Relaxed structures from a DFT study of a single Rh adatom on Rh(111) under 1.5% of biaxial compression

They can include metastable forms and reference structures, such as a clean host or a free molecule. Learned potentials proposed many of the starting structures, and made any amorphous part.

A clean slab (Rh64, net moment 0.2 μB), relaxed in r2SCAN+rVV10 with the first 32 atoms held:
64
Lattice="10.5539 0 0 5.277 9.14 0 0 0 22.1" pbc="T T F"
Rh 1.319 0.762 2
Rh 3.958 0.762 2
Rh 6.596 0.762 2
Rh 9.235 0.762 2
Rh 2.639 3.047 2
Rh 5.277 3.047 2
Rh 7.915 3.047 2
Rh 10.554 3.047 2
Rh 3.958 5.332 2
Rh 6.596 5.332 2
Rh 9.235 5.332 2
Rh 11.873 5.332 2
Rh 5.277 7.617 2
Rh 7.915 7.617 2
Rh 10.554 7.617 2
Rh 13.192 7.617 2
Rh 2.639 1.523 4.187
Rh 5.277 1.523 4.187
Rh 7.915 1.523 4.187
Rh 10.554 1.523 4.187
Rh 3.958 3.808 4.187
Rh 6.596 3.808 4.187
Rh 9.235 3.808 4.187
Rh 11.873 3.808 4.187
Rh 5.277 6.093 4.187
Rh 7.915 6.093 4.187
Rh 10.554 6.093 4.187
Rh 13.192 6.093 4.187
Rh 6.596 8.378 4.187
Rh 9.235 8.378 4.187
Rh 11.873 8.378 4.187
Rh 14.512 8.378 4.187
Rh 0 0 6.359
Rh 2.638 0 6.359
Rh 5.277 0 6.359
Rh 7.915 0 6.359
Rh 1.319 2.285 6.359
Rh 3.958 2.285 6.359
Rh 6.596 2.285 6.359
Rh 9.235 2.285 6.359
Rh 2.639 4.57 6.359
Rh 5.277 4.57 6.359
Rh 7.915 4.57 6.359
Rh 10.554 4.57 6.359
Rh 3.958 6.855 6.359
Rh 6.596 6.855 6.359
Rh 9.235 6.855 6.359
Rh 11.873 6.855 6.359
Rh 1.319 0.762 8.537
Rh 3.958 0.762 8.537
Rh 6.596 0.762 8.537
Rh 9.235 0.762 8.537
Rh 2.639 3.047 8.537
Rh 5.277 3.047 8.537
Rh 7.915 3.047 8.537
Rh 10.554 3.047 8.537
Rh 3.958 5.332 8.537
Rh 6.596 5.332 8.537
Rh 9.235 5.332 8.537
Rh 11.873 5.332 8.537
Rh 5.277 7.617 8.537
Rh 7.915 7.617 8.537
Rh 10.554 7.617 8.537
Rh 13.192 7.617 8.537

A clean slab (Rh64), relaxed in PBEsol with the first 32 atoms held:
64
Lattice="10.5317 0 0 5.2658 9.1207 0 0 0 22.0534" pbc="T T F"
Rh 1.316 0.76 1.996
Rh 3.949 0.76 1.996
Rh 6.582 0.76 1.996
Rh 9.215 0.76 1.996
Rh 2.633 3.04 1.996
Rh 5.266 3.04 1.996
Rh 7.899 3.04 1.996
Rh 10.532 3.04 1.996
Rh 3.949 5.32 1.996
Rh 6.582 5.32 1.996
Rh 9.215 5.32 1.996
Rh 11.848 5.32 1.996
Rh 5.266 7.601 1.996
Rh 7.899 7.601 1.996
Rh 10.532 7.601 1.996
Rh 13.165 7.601 1.996
Rh 2.633 1.52 4.178
Rh 5.266 1.52 4.178
Rh 7.899 1.52 4.178
Rh 10.532 1.52 4.178
Rh 3.949 3.8 4.178
Rh 6.582 3.8 4.178
Rh 9.215 3.8 4.178
Rh 11.848 3.8 4.178
Rh 5.266 6.08 4.178
Rh 7.899 6.08 4.178
Rh 10.532 6.08 4.178
Rh 13.165 6.08 4.178
Rh 6.582 8.361 4.178
Rh 9.215 8.361 4.178
Rh 11.848 8.361 4.178
Rh 14.481 8.361 4.178
Rh 0 0 6.345
Rh 2.633 0 6.345
Rh 5.266 0 6.345
Rh 7.899 0 6.345
Rh 1.316 2.28 6.345
Rh 3.949 2.28 6.345
Rh 6.582 2.28 6.345
Rh 9.215 2.28 6.345
Rh 2.633 4.56 6.345
Rh 5.266 4.56 6.345
Rh 7.899 4.56 6.345
Rh 10.532 4.56 6.345
Rh 3.949 6.84 6.345
Rh 6.582 6.84 6.345
Rh 9.215 6.84 6.345
Rh 11.848 6.84 6.345
Rh 1.316 0.76 8.514
Rh 3.949 0.76 8.514
Rh 6.582 0.76 8.514
Rh 9.215 0.76 8.514
Rh 2.633 3.04 8.514
Rh 5.266 3.04 8.514
Rh 7.899 3.04 8.514
Rh 10.532 3.04 8.514
Rh 3.949 5.32 8.514
Rh 6.582 5.32 8.514
Rh 9.215 5.32 8.514
Rh 11.848 5.32 8.514
Rh 5.266 7.601 8.514
Rh 7.899 7.601 8.514
Rh 10.532 7.601 8.514
Rh 13.165 7.601 8.514

A clean slab (Rh64), relaxed in RPBE with the first 32 atoms held:
64
Lattice="10.7367 0 0 5.3684 9.2983 0 0 0 22.4828" pbc="T T F"
Rh 1.342 0.775 2.035
Rh 4.026 0.775 2.035
Rh 6.71 0.775 2.035
Rh 9.395 0.775 2.035
Rh 2.684 3.099 2.035
Rh 5.368 3.099 2.035
Rh 8.052 3.099 2.035
Rh 10.737 3.099 2.035
Rh 4.026 5.424 2.035
Rh 6.71 5.424 2.035
Rh 9.395 5.424 2.035
Rh 12.079 5.424 2.035
Rh 5.368 7.749 2.035
Rh 8.053 7.749 2.035
Rh 10.737 7.749 2.035
Rh 13.421 7.749 2.035
Rh 2.684 1.55 4.26
Rh 5.368 1.55 4.26
Rh 8.053 1.55 4.26
Rh 10.737 1.55 4.26
Rh 4.026 3.874 4.26
Rh 6.71 3.874 4.26
Rh 9.395 3.874 4.26
Rh 12.079 3.874 4.26
Rh 5.368 6.199 4.26
Rh 8.053 6.199 4.26
Rh 10.737 6.199 4.26
Rh 13.421 6.199 4.26
Rh 6.71 8.523 4.26
Rh 9.395 8.523 4.26
Rh 12.079 8.523 4.26
Rh 14.763 8.523 4.26
Rh 0 0 6.465
Rh 2.684 0 6.465
Rh 5.368 0 6.465
Rh 8.053 0 6.465
Rh 1.342 2.325 6.465
Rh 4.026 2.325 6.465
Rh 6.71 2.325 6.465
Rh 9.395 2.325 6.465
Rh 2.684 4.649 6.465
Rh 5.368 4.649 6.465
Rh 8.053 4.649 6.465
Rh 10.737 4.649 6.465
Rh 4.026 6.974 6.465
Rh 6.71 6.974 6.465
Rh 9.395 6.974 6.465
Rh 12.079 6.974 6.465
Rh 1.342 0.775 8.677
Rh 4.026 0.775 8.677
Rh 6.71 0.775 8.677
Rh 9.395 0.775 8.677
Rh 2.684 3.099 8.677
Rh 5.368 3.099 8.677
Rh 8.052 3.099 8.677
Rh 10.737 3.099 8.677
Rh 4.026 5.424 8.677
Rh 6.71 5.424 8.677
Rh 9.395 5.424 8.677
Rh 12.079 5.424 8.677
Rh 5.368 7.749 8.677
Rh 8.053 7.749 8.677
Rh 10.737 7.749 8.677
Rh 13.421 7.749 8.677
